Relaxed structures: Pm-3n W(110) on P-4m2 InGaAs2(100) [zincblende (110)]

2 cells of W(110) on 3 of InGaAs2(100), with [1-10] along [011]; the film is strained by +1.9% and +0.4% in the plane and −0.8% along its normal. The learned potential PET-MAD placed the film on the substrate, for up to three pairs of terminations. DFT then relaxed up to 6 Å on each side of the interface, with the rest of the substrate held and the rest of the film rigid, and the same atoms of each slab alone.

The interface (As36Ga18In18W64), relaxed in r2SCAN+rVV10:
136
Lattice="4.1287 5.929 0 -8.2574 5.929 0 0 0 50.4" pbc="T T F"
As -2.07 4.101 6.558
As 2.058 4.101 6.558
As -2.07 10.031 6.558
In -4.135 5.509 7.197
In -0.006 5.509 7.197
In -4.135 11.438 7.197
As 0 1.605 8.805
Ga -2.063 2.978 8.758
Ga 2.066 2.978 8.758
As -4.128 7.534 8.805
As 0 7.534 8.805
Ga -2.063 8.907 8.758
As -2.064 4.307 10.874
As 2.065 4.307 10.874
In -4.128 5.923 10.897
In 0.001 5.923 10.897
As -2.064 10.236 10.874
In -4.128 11.852 10.897
As 0 1.602 12.946
Ga -2.064 2.965 12.946
Ga 2.064 2.965 12.946
As -4.129 7.531 12.946
As 0 7.531 12.946
Ga -2.064 8.893 12.946
In 0 0 15.011
As -2.064 4.327 15.011
As 2.064 4.327 15.011
In -4.129 5.929 15.011
In 0 5.929 15.011
As -2.064 10.256 15.011
As 0 1.602 17.075
Ga -2.064 2.965 17.075
Ga 2.064 2.965 17.075
As -4.129 7.531 17.075
As 0 7.531 17.075
Ga -2.064 8.893 17.075
In 0 0 19.139
As -2.064 4.327 19.139
As 2.064 4.327 19.139
In -4.129 5.929 19.139
In 0 5.929 19.139
As -2.064 10.256 19.139
As 0 1.602 21.204
Ga -2.064 2.965 21.204
Ga 2.064 2.965 21.204
As -4.129 7.531 21.204
As 0 7.531 21.204
Ga -2.064 8.893 21.204
In 0 0 23.268
As -2.064 4.327 23.268
As 2.064 4.327 23.268
In -4.129 5.929 23.268
In 0 5.929 23.268
As -2.064 10.256 23.268
Ga 2.044 2.936 25.232
As -4.116 7.57 25.291
As -0.002 7.639 25.346
As 0.032 1.569 25.38
Ga -2.005 2.991 25.368
Ga -2.07 9.002 25.387
As 2.091 4.663 26.954
In -4.169 5.74 27.156
As -1.94 4.426 27.428
In -0.033 6.161 27.502
In -8.041 5.996 27.566
As -2.035 10.068 27.62
Ga 1.721 3.188 28.745
As -4.344 7.781 28.983
Ga -0.856 1.67 29.41
As 0.276 8.28 29.545
W -2.109 4.107 30.023
W -6.505 7.015 30.248
Ga -2.301 8.643 30.297
As 1.858 5.496 30.353
W -0.637 6.28 30.941
W -3.843 6.174 30.98
W 0.282 3.274 31.084
W -4.837 9.477 31.105
W -2.285 1.917 31.924
W -4.327 3.446 31.92
W -0.258 0.372 31.971
W -6.416 4.852 31.952
W -1.745 4.833 32.733
W -5.865 7.793 32.701
W 1.326 4.832 32.82
W -2.822 7.728 32.759
W -0.235 7.065 33.606
W -0.21 2.618 33.66
W -4.34 5.565 33.665
W -4.343 10.005 33.688
W -2.789 3.351 34.531
W -6.923 6.329 34.529
W -1.769 9.276 34.534
W 2.358 6.329 34.565
W 1.847 3.343 35.414
W -0.215 4.842 35.414
W -2.266 6.325 35.405
W -4.343 7.788 35.41
W -0.734 1.876 36.294
W -4.862 4.84 36.294
W 0.291 7.801 36.294
W -3.838 10.765 36.294
W -2.283 4.097 37.181
W 1.843 5.579 37.183
W -6.412 7.062 37.181
W -2.286 8.543 37.183
W 0.291 3.355 38.069
W -3.837 6.319 38.069
W -0.732 6.323 38.07
W -4.861 9.287 38.07
W -0.22 0.402 38.955
W -2.282 1.892 38.968
W -4.348 3.367 38.955
W -6.411 4.857 38.968
W -1.785 4.804 39.819
W 1.341 4.863 39.797
W -5.914 7.769 39.819
W -2.787 7.827 39.797
W -0.217 2.618 40.673
W -4.345 5.582 40.673
W -0.215 7.087 40.682
W -4.344 10.052 40.682
W 2.361 6.359 41.638
W -1.768 9.324 41.638
W -2.811 3.368 41.746
W -6.94 6.332 41.746
W 1.854 3.369 42.3
W -0.196 4.869 42.34
W -2.274 6.333 42.3
W -4.324 7.834 42.34
W -0.75 2.142 43.13
W -4.879 5.106 43.13
W 0.047 7.627 43.289
W -4.082 10.591 43.289
W 1.818 5.748 43.99
W -2.311 8.713 43.99

The strained slab of Pm-3n W(110) alone (W64), relaxed in r2SCAN+rVV10:
64
Lattice="4.1287 5.929 0 -8.2574 5.929 0 0 0 26.88" pbc="T T F"
W -2.249 4.439 6.59
W -6.377 7.402 6.59
W 0.106 3.316 7.338
W -4.023 6.281 7.338
W -0.773 6.812 7.463
W -4.9 9.775 7.463
W -0.192 0.589 8.234
W -4.32 3.554 8.234
W -2.273 2.095 8.285
W -6.402 5.06 8.285
W 1.349 5.059 8.87
W -2.78 8.024 8.87
W -1.726 5.081 8.961
W -5.855 8.045 8.961
W -0.194 2.815 9.921
W -4.323 5.779 9.921
W -0.194 7.265 9.946
W -4.323 10.229 9.947
W -2.754 3.575 10.804
W -6.883 6.539 10.804
W 2.377 6.489 10.78
W -1.752 9.454 10.78
W 1.87 3.569 11.671
W -0.18 5.046 11.673
W -2.259 6.534 11.671
W -4.309 8.01 11.673
W -0.707 2.07 12.552
W -4.835 5.035 12.552
W 0.318 7.995 12.552
W -3.811 10.96 12.552
W -2.256 4.292 13.439
W 1.87 5.773 13.441
W -6.385 7.256 13.439
W -2.259 8.738 13.441
W 0.318 3.549 14.327
W -3.811 6.514 14.327
W -0.705 6.518 14.328
W -4.834 9.482 14.328
W -0.193 0.597 15.213
W -2.255 2.087 15.226
W -4.321 3.561 15.213
W -6.384 5.052 15.226
W -1.758 4.999 16.078
W 1.368 5.057 16.055
W -5.887 7.963 16.078
W -2.76 8.022 16.055
W -0.19 2.812 16.932
W -4.318 5.777 16.932
W -0.188 7.282 16.94
W -4.317 10.246 16.94
W 2.388 6.554 17.896
W -1.741 9.518 17.896
W -2.784 3.562 18.004
W -6.913 6.527 18.004
W 1.881 3.563 18.558
W -0.169 5.064 18.598
W -2.247 6.528 18.558
W -4.297 8.028 18.598
W -0.723 2.336 19.388
W -4.852 5.301 19.388
W 0.074 7.822 19.547
W -4.055 10.786 19.547
W 1.845 5.943 20.248
W -2.284 8.907 20.248

The interface (As36Ga18In18W64), relaxed in r2SCAN+rVV10:
136
Lattice="4.1287 5.929 0 -8.2574 5.929 0 0 0 51.2" pbc="T T F"
As -0.004 1.472 6.884
As -4.133 7.401 6.884
As -0.004 7.401 6.884
Ga -2.068 2.571 7.653
Ga -6.197 8.5 7.653
Ga -2.068 8.5 7.653
In 0.001 0.029 9.119
In -4.128 5.958 9.119
In 0.001 5.958 9.119
As -2.065 4.346 9.314
As 2.063 4.346 9.314
As -2.065 10.274 9.314
As 0.002 1.565 11.29
As -4.127 7.494 11.29
As 0.002 7.494 11.29
Ga -2.063 2.944 11.355
Ga -6.191 8.873 11.355
Ga -2.063 8.873 11.355
In 0 0 13.391
As -2.064 4.327 13.391
As 2.064 4.327 13.391
In -4.129 5.929 13.391
In 0 5.929 13.391
As -2.064 10.256 13.391
As 0 1.602 15.455
Ga -2.064 2.965 15.455
Ga 2.064 2.965 15.455
As -4.129 7.531 15.455
As 0 7.531 15.455
Ga -2.064 8.893 15.455
In 0 0 17.52
As -2.064 4.327 17.52
As 2.064 4.327 17.52
In -4.129 5.929 17.52
In 0 5.929 17.52
As -2.064 10.256 17.52
As 0 1.602 19.584
Ga -2.064 2.965 19.584
Ga 2.064 2.965 19.584
As -4.129 7.531 19.584
As 0 7.531 19.584
Ga -2.064 8.893 19.584
In 0 0 21.648
As -2.064 4.327 21.648
As 2.064 4.327 21.648
In -4.129 5.929 21.648
In 0 5.929 21.648
As -2.064 10.256 21.648
As 0 1.602 23.713
Ga -2.064 2.965 23.713
Ga 2.064 2.965 23.713
As -4.129 7.531 23.713
As 0 7.531 23.713
Ga -2.064 8.893 23.713
As 2.131 4.437 25.621
In -0.025 5.846 25.727
As -2.09 10.356 25.69
As -2.096 4.267 25.764
In -4.111 5.924 25.803
In 0.027 0.209 25.997
Ga -1.988 8.761 27.499
Ga 2.237 3.28 27.745
Ga -2.076 2.871 27.799
As -4.125 7.606 27.822
As 0.01 7.331 27.872
As 0.111 1.828 28.303
In 3.113 5.23 29.396
As -2.672 4.306 29.694
As -1.98 9.873 29.677
In -1.015 6.489 30.23
In -3.886 7.654 30.474
As 0.7 4.26 30.854
W -0.182 1.74 31.206
W -4.447 4.756 31.376
W -2.952 2.181 31.477
W -3.2 11.02 31.479
W -1.643 4.218 32.116
W -1.627 8.589 32.104
W 2.478 5.661 32.221
W -5.881 7.057 32.267
W -3.215 6.361 33.091
W -0.081 6.363 33.082
W -4.247 9.34 33.128
W 0.896 3.308 33.161
W -1.636 1.95 33.994
W -3.708 3.429 33.965
W -5.8 4.856 34.011
W -7.864 6.371 34.03
W -1.142 4.867 34.832
W -2.136 7.855 34.804
W 1.967 4.884 34.851
W -5.265 7.825 34.857
W -3.705 5.616 35.731
W 0.414 7.102 35.723
W -3.72 10.046 35.745
W 0.415 2.658 35.78
W -2.166 3.391 36.633
W -6.295 6.355 36.633
W 2.986 6.352 36.634
W -1.143 9.316 36.634
W 0.407 4.868 37.519
W -1.651 6.355 37.506
W -3.721 7.832 37.519
W -5.78 9.32 37.506
W -0.101 1.909 38.392
W -4.23 4.874 38.392
W 0.923 7.834 38.391
W -3.205 10.799 38.391
W -1.654 4.131 39.281
W 2.473 5.613 39.279
W -5.782 7.096 39.281
W -1.656 8.577 39.279
W 0.918 3.38 40.172
W -3.211 6.345 40.172
W -0.097 6.36 40.171
W -4.225 9.325 40.171
W -1.651 1.903 41.042
W -3.715 3.388 41.036
W -5.78 4.868 41.042
W -7.844 6.353 41.036
W -1.159 4.835 41.907
W 1.984 4.906 41.906
W -5.288 7.8 41.907
W -2.145 7.87 41.906
W 0.389 2.605 42.889
W -3.74 5.569 42.889
W 0.437 7.138 42.886
W -3.691 10.102 42.886
W -2.202 3.321 43.639
W -6.33 6.286 43.639
W 3.021 6.416 43.642
W -1.107 9.38 43.642
W 0.422 4.865 44.321
W -1.645 6.347 44.337
W -3.707 7.83 44.321
W -5.774 9.311 44.337

The strained slab of Pm-3n W(110) alone (W64), relaxed in r2SCAN+rVV10:
64
Lattice="4.1287 5.929 0 -8.2574 5.929 0 0 0 25.92" pbc="T T F"
W -0.319 1.667 6.552
W -3.025 2.179 6.551
W -4.449 4.631 6.552
W -7.155 5.143 6.551
W -1.654 4.198 7.161
W 2.441 5.576 7.161
W -5.783 7.162 7.161
W -1.688 8.54 7.161
W 0.894 3.389 8.065
W -3.235 6.353 8.065
W -0.106 6.384 8.065
W -4.235 9.348 8.065
W -1.671 1.922 9.021
W -3.736 3.405 9.015
W -5.8 4.886 9.021
W -7.864 6.369 9.015
W -1.158 4.876 9.816
W 1.946 4.896 9.816
W -5.287 7.841 9.816
W -2.182 7.86 9.816
W 0.398 2.666 10.734
W -3.731 5.631 10.734
W 0.39 7.106 10.734
W -3.739 10.07 10.734
W -2.183 3.406 11.62
W -6.312 6.371 11.62
W 2.969 6.367 11.621
W -1.16 9.332 11.621
W 0.39 4.883 12.506
W -1.668 6.371 12.494
W -3.738 7.848 12.506
W -5.797 9.335 12.494
W -0.118 1.925 13.379
W -4.247 4.889 13.379
W 0.906 7.85 13.379
W -3.223 10.815 13.379
W -1.671 4.147 14.269
W 2.456 5.628 14.267
W -5.799 7.111 14.269
W -1.673 8.593 14.267
W 0.901 3.396 15.159
W -3.228 6.36 15.159
W -0.114 6.376 15.158
W -4.242 9.34 15.158
W -1.668 1.919 16.029
W -3.732 3.404 16.023
W -5.797 4.883 16.029
W -7.861 6.368 16.023
W -1.176 4.851 16.894
W 1.967 4.921 16.894
W -5.305 7.815 16.894
W -2.162 7.886 16.894
W 0.372 2.62 17.877
W -3.757 5.585 17.877
W 0.42 7.153 17.874
W -3.708 10.118 17.874
W -2.219 3.337 18.627
W -6.348 6.301 18.627
W 3.004 6.431 18.629
W -1.125 9.396 18.629
W 0.405 4.88 19.308
W -1.662 6.362 19.325
W -3.724 7.845 19.308
W -5.791 9.327 19.325

The interface (As36Ga18In18W64), relaxed in r2SCAN+rVV10:
136
Lattice="4.1287 5.929 0 -8.2574 5.929 0 0 0 50.4" pbc="T T F"
As -2.07 4.101 6.577
As 2.058 4.101 6.577
As -2.07 10.031 6.577
In -4.135 5.509 7.216
In -0.006 5.509 7.216
In -4.135 11.438 7.216
As 0 1.605 8.824
Ga -2.063 2.978 8.777
Ga 2.066 2.978 8.777
As -4.128 7.534 8.824
As 0 7.534 8.824
Ga -2.063 8.907 8.777
As -2.064 4.307 10.893
As 2.065 4.307 10.893
In -4.128 5.923 10.916
In 0.001 5.923 10.916
As -2.064 10.236 10.893
In -4.128 11.852 10.916
As 0 1.602 12.965
Ga -2.064 2.965 12.965
Ga 2.064 2.965 12.965
As -4.129 7.531 12.965
As 0 7.531 12.965
Ga -2.064 8.893 12.965
In 0 0 15.03
As -2.064 4.327 15.03
As 2.064 4.327 15.03
In -4.129 5.929 15.03
In 0 5.929 15.03
As -2.064 10.256 15.03
As 0 1.602 17.094
Ga -2.064 2.965 17.094
Ga 2.064 2.965 17.094
As -4.129 7.531 17.094
As 0 7.531 17.094
Ga -2.064 8.893 17.094
In 0 0 19.158
As -2.064 4.327 19.158
As 2.064 4.327 19.158
In -4.129 5.929 19.158
In 0 5.929 19.158
As -2.064 10.256 19.158
As 0 1.602 21.223
Ga -2.064 2.965 21.223
Ga 2.064 2.965 21.223
As -4.129 7.531 21.223
As 0 7.531 21.223
Ga -2.064 8.893 21.223
In 0 0 23.287
As -2.064 4.327 23.287
As 2.064 4.327 23.287
In -4.129 5.929 23.287
In 0 5.929 23.287
As -2.064 10.256 23.287
Ga -2.046 2.88 25.26
Ga -2.117 8.811 25.256
Ga -6.178 8.877 25.284
As 0.056 1.573 25.436
As -4.18 7.435 25.437
As -0.022 7.536 25.427
As 1.918 4.816 26.871
As -1.887 4.523 27.044
As -2.158 10.016 27.379
In -4.142 5.67 27.485
In -8.195 5.909 27.587
In -0.075 6.47 27.905
Ga 1.675 3.72 28.908
Ga -1.246 3.814 29.191
As -5.422 7.268 29.231
Ga -2.534 8.381 29.167
As -0.213 0.427 30.345
As -4.241 3.244 30.427
W -0.775 6.32 30.766
W -3.541 6.562 30.907
W -4.928 9.177 31.005
W 0.404 3.572 31.09
W 1.829 5.671 31.634
W -6.327 7.007 31.631
W -2.187 4.151 31.696
W -2.284 8.684 31.743
W -0.716 1.898 32.647
W -4.774 4.928 32.602
W 0.336 7.789 32.611
W -3.776 10.829 32.628
W 1.895 3.425 33.53
W -0.167 4.92 33.515
W -2.228 6.395 33.516
W -4.314 7.856 33.501
W -2.735 3.417 34.349
W 2.389 6.347 34.366
W -6.854 6.395 34.355
W -1.714 9.349 34.363
W -0.17 2.663 35.263
W -4.288 5.636 35.262
W -0.166 7.123 35.28
W -4.297 10.087 35.267
W -1.721 4.891 36.155
W 1.385 4.895 36.154
W -5.849 7.855 36.155
W -2.744 7.859 36.154
W -0.171 0.443 37.04
W -2.229 1.93 37.027
W -4.299 3.407 37.04
W -6.358 4.894 37.027
W 0.345 3.409 37.912
W -3.783 6.374 37.912
W -0.679 6.378 37.913
W -4.808 9.342 37.913
W -2.234 4.152 38.8
W 1.897 5.635 38.802
W -6.362 7.117 38.8
W -2.232 8.599 38.802
W -0.675 1.935 39.692
W -4.803 4.899 39.692
W 0.34 7.848 39.693
W -3.789 10.813 39.693
W 1.9 3.407 40.563
W -0.164 4.892 40.557
W -2.229 6.372 40.563
W -4.293 7.857 40.557
W -2.723 3.445 41.427
W 2.392 6.339 41.428
W -6.851 6.41 41.427
W -1.737 9.303 41.428
W -0.14 2.712 42.407
W -4.269 5.677 42.407
W -0.189 7.073 42.41
W -4.318 10.038 42.41
W 1.349 4.825 43.16
W -1.685 4.955 43.163
W -2.78 7.79 43.16
W -5.814 7.919 43.163
W -0.156 0.44 43.842
W -4.285 3.404 43.842
W -2.223 1.921 43.858
W -6.351 4.886 43.858
